Relaxed structures: Fm-3m SrS(100) on F-43m GaP(110)

6 cells of SrS(100) on 5 of GaP(110), with [01-3] along [1-11]; the film is strained by +0.9% and −4.9% in the plane and +0.9% along its normal. The learned potential PET-MAD placed the film on the substrate, for up to three pairs of terminations. DFT then relaxed up to 6 Å on each side of the interface, with the rest of the substrate held and the rest of the film rigid, and the same atoms of each slab alone.

The interface (50 Ga, 50 P, 36 S and 36 Sr atoms), relaxed in r2SCAN+rVV10:
172
Lattice="-7.6854 5.4344 0 -3.8427 -10.8689 0 0 0 50.4" pbc="T T F"
P -3.849 -9.667 7.268
P -7.692 -4.232 7.268
P -3.849 -4.232 7.268
P -7.692 1.202 7.268
P -3.849 1.202 7.268
Ga -5.77 -8.53 7.868
Ga -9.613 -3.096 7.868
Ga -5.77 -3.096 7.868
Ga -1.927 -3.096 7.868
Ga -5.77 2.338 7.868
Ga -7.686 -5.433 9.317
Ga -3.843 -5.433 9.317
Ga -7.686 0.001 9.317
Ga -3.843 0.001 9.317
Ga 0 0.001 9.317
P -5.766 -6.791 9.403
P -9.609 -1.357 9.403
P -5.766 -1.357 9.403
P -1.924 -1.357 9.403
P -5.766 4.078 9.403
P -3.843 -9.533 11.294
Ga -5.763 -8.165 11.332
P -7.686 -4.099 11.294
P -3.843 -4.099 11.294
Ga -9.606 -2.731 11.332
Ga -5.763 -2.731 11.332
Ga -1.92 -2.731 11.332
P -7.686 1.336 11.294
P -3.843 1.336 11.294
Ga -5.763 2.704 11.332
P -5.764 -6.793 13.23
Ga -7.685 -5.434 13.23
Ga -3.843 -5.434 13.23
P -9.607 -1.359 13.23
P -5.764 -1.359 13.23
P -1.921 -1.359 13.23
Ga -7.685 0 13.23
Ga -3.843 0 13.23
Ga 0 0 13.23
P -5.764 4.076 13.23
P -3.843 -9.51 15.152
Ga -5.764 -8.152 15.152
P -7.685 -4.076 15.152
P -3.843 -4.076 15.152
Ga -9.607 -2.717 15.152
Ga -5.764 -2.717 15.152
Ga -1.921 -2.717 15.152
P -7.685 1.359 15.152
P -3.843 1.359 15.152
Ga -5.764 2.717 15.152
P -5.764 -6.793 17.073
Ga -7.685 -5.434 17.073
Ga -3.843 -5.434 17.073
P -9.607 -1.359 17.073
P -5.764 -1.359 17.073
P -1.921 -1.359 17.073
Ga -7.685 0 17.073
Ga -3.843 0 17.073
Ga 0 0 17.073
P -5.764 4.076 17.073
P -3.843 -9.51 18.994
Ga -5.764 -8.152 18.994
P -7.685 -4.076 18.994
P -3.843 -4.076 18.994
Ga -9.607 -2.717 18.994
Ga -5.764 -2.717 18.994
Ga -1.921 -2.717 18.994
P -7.685 1.359 18.994
P -3.843 1.359 18.994
Ga -5.764 2.717 18.994
P -9.6 -6.795 20.918
P -5.767 -6.817 20.941
Ga -3.847 -5.461 20.883
Ga -11.52 -5.427 20.918
P -9.611 -1.389 20.919
P -5.769 -1.381 20.938
P -1.915 -1.354 20.916
Ga -7.695 -0.021 20.884
Ga -3.844 -0.009 20.893
Ga -7.678 -5.43 20.955
P -3.846 -4.054 22.788
P -7.694 1.399 22.786
P -3.822 1.387 22.817
P -3.835 -9.514 22.885
Ga -5.735 -8.11 22.942
P -7.696 -4.135 22.942
Ga -5.811 -2.754 22.887
Ga -9.567 -2.727 22.878
Ga -1.948 -2.697 22.856
Ga -5.751 2.734 22.862
Ga -3.804 -5.775 24.313
Ga -3.866 -0.374 24.294
Ga -7.685 -0.342 24.283
Ga -7.699 5.019 24.42
P -5.716 -6.865 24.944
Ga -7.719 -5.55 24.894
P -9.581 -1.5 24.905
P -5.787 -1.491 24.891
P -1.972 -1.54 24.946
P -5.76 3.884 24.879
S -8 -4.74 27.115
Sr -7.083 -2.011 27.843
Sr -3.331 -9.183 27.916
Sr -5.211 3.372 27.931
Sr -5.156 -5.721 27.968
Sr -1.365 -3.78 27.967
Sr -3.269 -0.274 28.031
S -6.182 0.693 27.961
S -6.204 -8.425 28.124
S -4.24 -2.999 28.057
S -8.025 4.392 28.076
S -9.987 -1.083 28.162
Sr -6.154 -8.398 31.025
S -5.246 -5.664 31.007
S -10.905 -3.845 30.977
Sr -4.236 -2.96 30.999
S -7.121 -2.068 30.95
Sr -9.989 -1.111 31.036
S -3.289 -0.241 31.035
Sr -6.166 0.677 30.968
S -9.023 1.606 31.021
S -5.184 3.42 30.986
Sr -8.069 4.32 31.01
Sr -8.074 -4.755 31.107
S -6.154 -8.378 34.04
Sr -5.194 -5.66 34.04
S -8.076 -4.755 34.04
Sr -10.958 -3.849 34.04
S -4.233 -2.943 34.04
Sr -7.115 -2.038 34.04
S -9.997 -1.132 34.04
Sr -3.272 -0.226 34.04
S -6.154 0.68 34.04
Sr -9.036 1.585 34.04
Sr -5.194 3.397 34.04
S -8.076 4.303 34.04
Sr -6.154 -8.378 37.078
S -5.194 -5.66 37.078
Sr -8.076 -4.755 37.078
S -10.958 -3.849 37.078
Sr -4.233 -2.943 37.078
S -7.115 -2.038 37.078
Sr -9.997 -1.132 37.078
S -3.272 -0.226 37.078
Sr -6.154 0.68 37.078
S -9.036 1.585 37.078
S -5.194 3.397 37.078
Sr -8.076 4.303 37.078
S -6.151 -8.374 40.1
Sr -5.188 -5.66 40.118
S -8.072 -4.751 40.1
Sr -10.952 -3.849 40.118
S -4.229 -2.939 40.1
Sr -7.109 -2.037 40.118
S -9.993 -1.128 40.1
Sr -3.266 -0.226 40.118
S -6.151 0.684 40.1
Sr -9.03 1.585 40.118
Sr -5.188 3.397 40.118
S -8.072 4.306 40.1
Sr -6.148 -8.379 43.081
S -5.188 -5.66 43.127
Sr -8.07 -4.755 43.081
S -10.952 -3.849 43.127
Sr -4.227 -2.944 43.081
S -7.109 -2.037 43.127
Sr -9.991 -1.133 43.081
S -3.266 -0.226 43.127
Sr -6.148 0.679 43.081
S -9.03 1.586 43.127
S -5.188 3.397 43.127
Sr -8.07 4.302 43.081

The strained slab of Fm-3m SrS(100) alone (36 S and 36 Sr atoms), relaxed in r2SCAN+rVV10:
72
Lattice="-7.6854 5.4344 0 -3.8427 -10.8689 0 0 0 28.8" pbc="T T F"
S -6.151 -8.388 6.833
S -8.072 -4.765 6.833
S -4.23 -2.954 6.833
S -9.994 -1.142 6.833
S -6.151 0.669 6.833
S -8.072 4.292 6.833
Sr -5.19 -5.672 6.88
Sr -10.954 -3.86 6.88
Sr -7.111 -2.049 6.88
Sr -3.269 -0.237 6.88
Sr -9.033 1.574 6.88
Sr -5.19 3.386 6.88
Sr -6.154 -8.387 9.841
Sr -8.076 -4.764 9.841
Sr -4.233 -2.953 9.841
Sr -9.997 -1.141 9.841
Sr -6.154 0.67 9.841
Sr -8.076 4.293 9.841
S -5.195 -5.669 9.86
S -10.959 -3.857 9.86
S -7.116 -2.046 9.86
S -3.273 -0.234 9.86
S -9.037 1.577 9.86
S -5.195 3.389 9.86
S -6.157 -8.386 12.88
Sr -5.196 -5.669 12.88
S -8.078 -4.763 12.88
Sr -10.96 -3.858 12.88
S -4.235 -2.952 12.88
Sr -7.117 -2.046 12.88
S -9.999 -1.14 12.88
Sr -3.275 -0.235 12.88
S -6.157 0.671 12.88
Sr -9.039 1.577 12.88
Sr -5.196 3.388 12.88
S -8.078 4.294 12.88
Sr -6.157 -8.386 15.918
S -5.196 -5.669 15.918
Sr -8.078 -4.763 15.918
S -10.96 -3.858 15.918
Sr -4.235 -2.952 15.918
S -7.117 -2.046 15.918
Sr -9.999 -1.14 15.918
S -3.275 -0.235 15.918
Sr -6.157 0.671 15.918
S -9.039 1.577 15.918
S -5.196 3.388 15.918
Sr -8.078 4.294 15.918
S -6.153 -8.383 18.94
S -8.074 -4.76 18.94
S -4.232 -2.948 18.94
S -9.996 -1.137 18.94
S -6.153 0.675 18.94
S -8.074 4.298 18.94
Sr -5.19 -5.669 18.957
Sr -10.954 -3.858 18.957
Sr -7.111 -2.046 18.957
Sr -3.269 -0.235 18.957
Sr -9.033 1.577 18.957
Sr -5.19 3.388 18.957
Sr -6.151 -8.387 21.921
Sr -8.072 -4.764 21.921
Sr -4.229 -2.953 21.921
Sr -9.993 -1.141 21.921
Sr -6.151 0.67 21.921
Sr -8.072 4.293 21.921
S -5.19 -5.669 21.967
S -10.954 -3.857 21.967
S -7.111 -2.046 21.967
S -3.269 -0.234 21.967
S -9.033 1.577 21.967
S -5.19 3.389 21.967
